Relaxed structures from a DFT study of one Pd atom on free-standing pristine monolayer 1H-MoS2, at 2% biaxial tension

They can include metastable forms and reference structures, such as a clean host or a free molecule. Learned potentials proposed many of the starting structures, and made any amorphous part.

A slab (Mo27PdS54), relaxed in r2SCAN+rVV10:
82
Lattice="14.5613 8.407 0 -14.5613 8.407 0 0 0 17" pbc="T T F"
S -6.47 3.737 6.314
S -3.234 3.735 6.334
S 3.232 3.735 6.334
S 6.468 3.737 6.315
S -11.33 6.541 6.321
S -8.092 6.54 6.312
S -4.854 6.536 6.314
S -1.619 6.535 6.321
S 1.617 6.535 6.321
S 4.852 6.536 6.315
S 8.09 6.54 6.313
S 11.328 6.541 6.321
S -9.712 9.343 6.321
S -6.473 9.34 6.309
S -3.236 9.342 6.309
S -0.001 9.34 6.313
S 3.234 9.341 6.309
S 6.471 9.34 6.309
S 9.71 9.343 6.321
S -4.856 12.144 6.309
S -1.617 12.146 6.315
S 1.614 12.146 6.315
S 4.853 12.144 6.309
S -0.001 14.949 6.334
S -1.597 0.947 6.384
S 1.595 0.947 6.384
S -0.001 3.712 6.384
Mo -8.091 4.67 7.847
Mo 8.089 4.67 7.848
Mo -6.472 7.473 7.848
Mo 6.47 7.473 7.848
Mo -4.855 10.275 7.845
Mo -1.62 10.276 7.848
Mo 1.617 10.276 7.848
Mo 4.853 10.275 7.844
Mo -0.001 1.869 7.938
Mo -4.859 4.673 7.859
Mo -1.631 4.687 7.877
Mo 1.628 4.687 7.877
Mo 4.857 4.673 7.859
Mo -9.705 7.471 7.856
Mo -3.239 7.478 7.85
Mo -0.001 7.477 7.856
Mo 3.237 7.478 7.85
Mo 9.703 7.471 7.856
Mo -11.306 10.277 7.877
Mo -8.085 10.274 7.85
Mo 8.083 10.274 7.85
Mo 11.304 10.277 7.877
Mo -3.241 13.073 7.851
Mo -0.001 13.073 7.859
Mo 3.238 13.073 7.85
Mo -1.627 15.862 7.877
Mo 1.625 15.862 7.877
S -3.25 3.744 9.406
S 3.247 3.743 9.406
S -8.086 6.536 9.386
S -4.858 6.545 9.388
S 4.856 6.545 9.388
S 8.083 6.536 9.387
S -1.627 6.564 9.398
S 1.625 6.564 9.398
S -9.683 9.336 9.398
S -6.467 9.341 9.384
S -3.24 9.346 9.384
S -0.001 9.347 9.387
S 3.237 9.346 9.384
S 6.465 9.341 9.384
S 9.681 9.336 9.399
S -8.084 12.143 9.389
S -4.858 12.139 9.384
S -1.623 12.138 9.389
S 1.621 12.138 9.388
S 4.856 12.139 9.384
S 8.081 12.143 9.388
S -3.254 14.927 9.399
S -0.001 14.931 9.406
S 3.252 14.926 9.398
S -0.001 3.849 9.47
S -12.847 9.285 9.469
S 12.845 9.286 9.469
Pd 0 1.87 10.691

A slab (Mo27PdS54), relaxed in r2SCAN+rVV10:
82
Lattice="14.5613 8.407 0 -14.5613 8.407 0 0 0 17" pbc="T T F"
S -1.623 0.937 6.333
S -6.481 3.741 6.313
S -3.243 3.738 6.315
S -0.008 3.737 6.321
S 3.228 3.737 6.321
S 6.463 3.738 6.315
S -8.1 6.544 6.321
S -4.861 6.542 6.309
S -1.625 6.543 6.309
S 1.61 6.541 6.313
S 4.845 6.543 6.309
S 8.082 6.542 6.309
S 11.32 6.544 6.321
S -9.717 9.344 6.333
S -6.482 9.346 6.315
S -3.244 9.346 6.309
S -0.006 9.347 6.315
S 3.226 9.347 6.315
S 6.465 9.346 6.309
S 9.702 9.346 6.315
S -4.86 12.148 6.313
S -1.623 12.149 6.321
S 4.843 12.149 6.321
S 1.61 12.15 6.333
S -11.355 6.555 6.383
S -12.951 9.32 6.383
S 0.013 14.962 6.383
Mo -4.861 4.675 7.848
Mo 8.081 4.675 7.848
Mo -3.244 7.477 7.845
Mo -0.008 7.477 7.848
Mo 3.229 7.477 7.848
Mo 6.464 7.477 7.845
Mo -4.861 10.278 7.848
Mo 8.082 10.278 7.848
Mo -3.248 1.875 7.859
Mo -0.019 1.889 7.876
Mo 3.24 1.888 7.876
Mo -8.094 4.672 7.856
Mo -1.628 4.68 7.851
Mo 1.61 4.679 7.856
Mo 4.848 4.68 7.851
Mo -12.952 7.477 7.937
Mo -9.695 7.479 7.876
Mo -6.474 7.476 7.851
Mo 9.694 7.476 7.851
Mo 12.915 7.479 7.876
Mo -8.093 10.281 7.859
Mo -1.629 10.275 7.851
Mo 1.61 10.275 7.859
Mo 4.85 10.275 7.851
Mo -3.247 13.079 7.856
Mo -0.016 13.063 7.876
Mo 3.236 13.063 7.876
S -1.638 0.945 9.405
S -6.475 3.738 9.387
S -3.247 3.747 9.389
S 6.467 3.746 9.389
S -0.016 3.765 9.398
S 3.236 3.764 9.398
S -8.072 6.538 9.398
S -4.856 6.543 9.385
S -1.628 6.548 9.385
S 1.61 6.548 9.387
S 4.849 6.548 9.385
S 8.076 6.542 9.385
S 11.292 6.537 9.398
S -6.472 9.345 9.388
S -3.246 9.34 9.385
S -0.011 9.339 9.389
S 3.232 9.339 9.389
S 6.467 9.34 9.385
S 9.693 9.345 9.389
S -9.703 9.352 9.405
S -4.866 12.144 9.387
S -1.642 12.128 9.398
S 1.61 12.133 9.405
S 4.863 12.128 9.398
S 1.61 1.05 9.467
S -11.236 6.487 9.467
S -0.105 14.894 9.467
Pd -12.953 7.478 10.691

A slab (Mo27PdS54), relaxed in r2SCAN+rVV10:
82
Lattice="14.5613 8.407 0 -14.5613 8.407 0 0 0 17" pbc="T T F"
S -1.614 0.931 6.331
S 1.611 0.931 6.331
S -6.48 3.74 6.27
S -3.239 3.744 6.276
S -0.001 3.713 6.307
S 3.237 3.744 6.276
S 6.477 3.741 6.27
S -8.1 6.543 6.276
S -4.859 6.542 6.268
S -1.618 6.529 6.276
S 1.616 6.529 6.276
S 4.856 6.542 6.267
S 8.098 6.543 6.276
S -11.347 6.551 6.306
S 11.345 6.551 6.307
S -9.701 9.34 6.276
S -6.468 9.343 6.268
S -3.238 9.337 6.268
S -0.001 9.333 6.27
S 3.235 9.337 6.267
S 6.466 9.343 6.267
S 9.699 9.34 6.276
S -4.846 12.15 6.276
S -1.624 12.138 6.276
S 1.621 12.138 6.275
S 4.844 12.15 6.276
S -0.002 14.952 6.331
Mo -3.266 1.885 7.813
Mo 3.263 1.885 7.812
Mo -8.095 4.673 7.81
Mo -4.862 4.678 7.807
Mo -1.622 4.671 7.824
Mo 1.62 4.671 7.824
Mo 4.859 4.678 7.807
Mo 8.093 4.673 7.81
Mo -9.708 7.476 7.824
Mo -6.474 7.476 7.807
Mo -3.239 7.471 7.807
Mo -0.001 7.468 7.81
Mo 3.237 7.471 7.806
Mo 6.471 7.476 7.806
Mo 9.705 7.476 7.824
Mo -8.081 10.278 7.807
Mo -4.852 10.275 7.807
Mo -1.622 10.265 7.807
Mo 1.62 10.265 7.807
Mo 4.85 10.275 7.806
Mo 8.078 10.278 7.807
Mo -0.001 13.045 7.813
Mo -3.236 13.075 7.825
Mo 3.233 13.076 7.823
Mo -0.001 1.875 7.87
Mo -12.939 7.469 7.87
Mo 12.936 7.47 7.87
S -6.479 3.74 9.343
S 6.476 3.74 9.343
S -4.859 6.543 9.344
S 4.856 6.543 9.344
S -6.467 9.342 9.344
S -3.238 9.336 9.344
S -0.001 9.335 9.343
S 3.236 9.336 9.343
S 6.465 9.342 9.343
S 4.855 12.139 9.35
S -1.679 0.969 9.411
S 1.677 0.969 9.411
S -3.256 3.751 9.352
S -0.001 3.756 9.38
S 3.253 3.751 9.352
S -11.311 6.529 9.38
S -8.085 6.539 9.35
S -1.622 6.544 9.35
S 1.62 6.544 9.35
S 8.082 6.539 9.35
S 11.308 6.53 9.38
S -9.688 9.351 9.352
S 9.685 9.351 9.352
S -4.858 12.139 9.35
S -1.621 12.12 9.352
S 1.619 12.121 9.351
S -0.002 14.877 9.411
Pd -0.001 0.002 10.733

A slab (Mo27PdS54), relaxed in r2SCAN+rVV10:
82
Lattice="14.5613 8.407 0 -14.5613 8.407 0 0 0 17" pbc="T T F"
S 1.617 0.934 5.9
S -6.472 3.736 5.915
S -3.238 3.737 5.913
S -0.003 3.747 5.902
S 3.236 3.747 5.902
S 6.471 3.737 5.913
S -8.088 6.537 5.913
S -4.854 6.538 5.915
S -1.62 6.543 5.914
S 1.617 6.542 5.914
S 4.853 6.543 5.914
S 8.087 6.538 5.915
S 11.321 6.537 5.914
S -9.699 9.337 5.902
S -6.469 9.339 5.914
S -3.237 9.341 5.916
S -0.001 9.342 5.915
S 3.235 9.342 5.915
S 6.471 9.341 5.916
S 9.703 9.339 5.914
S 12.932 9.337 5.902
S -4.856 12.143 5.915
S -1.622 12.141 5.914
S 1.617 12.143 5.913
S 4.856 12.141 5.914
S -0.009 14.939 5.902
S 3.243 14.939 5.902
Mo -0.008 1.872 7.428
Mo 3.241 1.872 7.427
Mo -1.618 4.673 7.448
Mo 1.617 4.67 7.446
Mo 4.851 4.673 7.448
Mo -9.709 7.473 7.446
Mo 12.943 7.473 7.446
Mo -8.09 10.273 7.448
Mo 11.323 10.273 7.448
Mo -0.004 13.078 7.448
Mo 3.237 13.078 7.447
Mo 1.617 15.872 7.427
Mo -8.09 4.67 7.451
Mo -4.854 4.67 7.451
Mo 8.088 4.67 7.451
Mo -6.472 7.472 7.451
Mo -3.237 7.473 7.452
Mo -0.001 7.474 7.451
Mo 3.235 7.474 7.451
Mo 6.47 7.473 7.452
Mo 9.706 7.472 7.451
Mo -4.855 10.275 7.452
Mo -1.619 10.275 7.452
Mo 1.617 10.276 7.451
Mo 4.853 10.275 7.452
Mo 8.088 10.275 7.452
Mo -3.238 13.077 7.451
S -1.611 0.938 8.978
S 1.617 0.934 8.967
S -6.472 3.737 8.989
S -3.234 3.735 8.985
S 0 3.728 8.979
S 3.234 3.727 8.978
S 6.467 3.735 8.985
S -11.334 6.544 8.978
S -8.094 6.541 8.986
S -4.855 6.538 8.989
S -1.618 6.538 8.987
S 1.617 6.535 8.986
S 4.851 6.538 8.987
S 8.088 6.538 8.989
S 11.327 6.54 8.986
S -9.717 9.345 8.978
S -6.474 9.34 8.987
S -3.237 9.341 8.989
S -0.001 9.342 8.989
S 3.234 9.342 8.989
S 6.47 9.341 8.989
S 9.708 9.34 8.988
S -4.856 12.144 8.989
S -1.619 12.145 8.987
S 1.617 12.147 8.985
S 4.853 12.145 8.987
S 0.006 14.951 8.978
Pd -12.937 9.336 11.1

A slab (Mo27PdS54), relaxed in r2SCAN+rVV10:
82
Lattice="14.5613 8.407 0 -14.5613 8.407 0 0 0 17" pbc="T T F"
S -0.05 3.868 6.935
S 3.186 3.912 6.894
S -11.009 6.42 6.928
S -7.797 6.368 6.879
S 11.112 6.456 6.918
S -1.61 6.605 6.949
S -1.711 12.12 6.95
S 1.556 1.089 6.957
S -3.218 3.741 6.963
S -4.759 6.512 6.954
S 7.983 6.478 6.951
S 1.583 6.628 6.956
S 4.81 6.568 6.958
S -9.815 9.231 7.03
S -6.502 9.307 6.964
S -3.268 9.348 6.957
S 6.473 9.3 6.953
S 9.677 9.277 6.963
S -0.016 9.402 6.965
S 3.229 9.371 6.963
S 12.846 9.357 6.987
S 8.182 12.043 6.952
S -8.166 12.087 6.966
S -4.946 12.096 6.96
S 4.943 12.075 6.966
S 1.609 12.19 6.979
S -0.276 14.866 6.983
Mo -0.117 2.082 8.501
Mo 3.172 2.203 8.5
Mo -4.805 4.641 8.5
Mo 7.997 4.622 8.5
Mo 4.802 4.71 8.5
Mo -1.624 4.756 8.5
Mo 1.576 4.778 8.5
Mo -9.265 7.168 8.5
Mo -6.355 7.416 8.5
Mo 9.579 7.393 8.5
Mo 12.603 7.392 8.5
Mo -3.207 7.493 8.5
Mo -0.019 7.543 8.5
Mo 3.204 7.517 8.5
Mo 6.424 7.453 8.5
Mo -11.537 8.098 8.5
Mo -8.131 10.221 8.5
Mo -4.903 10.244 8.5
Mo 4.888 10.238 8.5
Mo 8.099 10.204 8.5
Mo -1.673 10.288 8.5
Mo 1.617 10.318 8.5
Mo 11.273 10.271 8.5
Mo -3.352 13.038 8.499
Mo -0.1 12.984 8.5
Mo 3.34 13.009 8.5
Mo 6.62 12.973 8.5
Pd 0.61 16.309 8.501
S 1.556 1.089 10.045
S -3.218 3.741 10.037
S -4.759 6.512 10.046
S 7.983 6.478 10.049
S 1.583 6.628 10.044
S 4.81 6.569 10.043
S -9.815 9.231 9.97
S -6.502 9.307 10.036
S -3.268 9.348 10.043
S 6.473 9.3 10.047
S 9.677 9.277 10.037
S -0.016 9.402 10.034
S 3.228 9.371 10.038
S 12.846 9.356 10.013
S 8.183 12.043 10.048
S -8.166 12.087 10.035
S -4.946 12.096 10.039
S -1.711 12.12 10.049
S 4.943 12.075 10.034
S 1.609 12.191 10.02
S -0.278 14.865 10.017
S -0.05 3.869 10.065
S 3.186 3.913 10.107
S -11.009 6.42 10.073
S -7.797 6.368 10.121
S 11.112 6.456 10.081
S -1.611 6.605 10.051

A slab (Mo27PdS54), relaxed in r2SCAN+rVV10:
82
Lattice="14.5613 8.407 0 -14.5613 8.407 0 0 0 17" pbc="T T F"
Pd -14.545 8.397 6.271
S -1.664 0.959 7.59
S -3.24 3.74 7.646
S 0.014 3.745 7.619
S 3.268 3.74 7.646
S -11.296 6.52 7.619
S -8.071 6.53 7.647
S -1.607 6.533 7.647
S 1.635 6.533 7.647
S 8.099 6.53 7.647
S -9.673 9.341 7.646
S 9.701 9.341 7.646
S -12.869 9.367 7.589
S -4.842 12.13 7.647
S -1.606 12.112 7.646
S 1.634 12.112 7.647
S 4.87 12.13 7.647
S -3.237 14.927 7.619
S 0.014 14.867 7.589
S -6.464 3.73 7.653
S -4.844 6.534 7.653
S 4.872 6.533 7.653
S -6.452 9.333 7.653
S -3.223 9.326 7.653
S 0.014 9.325 7.653
S 3.251 9.326 7.653
S 6.48 9.333 7.653
S -8.07 12.137 7.653
Mo 0.014 1.866 9.13
Mo -12.923 7.46 9.13
Mo -1.61 15.867 9.13
Mo -3.251 1.875 9.187
Mo -8.08 4.664 9.187
Mo -4.847 4.669 9.19
Mo -1.607 4.661 9.174
Mo 1.635 4.661 9.174
Mo 4.875 4.669 9.19
Mo -9.692 7.466 9.174
Mo -6.459 7.466 9.19
Mo -3.224 7.461 9.19
Mo 0.014 7.458 9.187
Mo 3.252 7.461 9.19
Mo 6.487 7.466 9.19
Mo 9.72 7.466 9.174
Mo -11.283 10.282 9.187
Mo -8.065 10.268 9.19
Mo -4.837 10.265 9.19
Mo -1.607 10.256 9.19
Mo 1.635 10.256 9.19
Mo 4.865 10.265 9.19
Mo 8.093 10.268 9.19
Mo 0.014 13.035 9.187
Mo -6.453 13.071 9.187
Mo -3.22 13.066 9.174
Mo 3.248 13.066 9.174
S -1.599 0.921 10.669
S -6.465 3.731 10.726
S -3.225 3.735 10.722
S 0.014 3.704 10.692
S 3.253 3.735 10.722
S -11.332 6.541 10.692
S -8.085 6.533 10.721
S -4.844 6.532 10.729
S -1.603 6.519 10.721
S 1.631 6.519 10.721
S 4.872 6.532 10.729
S 8.113 6.533 10.721
S -12.935 9.329 10.669
S -9.685 9.33 10.722
S -6.453 9.333 10.729
S -3.223 9.327 10.729
S 0.014 9.323 10.727
S 3.251 9.326 10.729
S 6.481 9.333 10.729
S 9.713 9.33 10.722
S -8.068 12.138 10.726
S -4.832 12.14 10.721
S -1.609 12.128 10.722
S 1.637 12.128 10.722
S 4.859 12.14 10.721
S -3.202 14.948 10.692
S 0.014 14.942 10.669
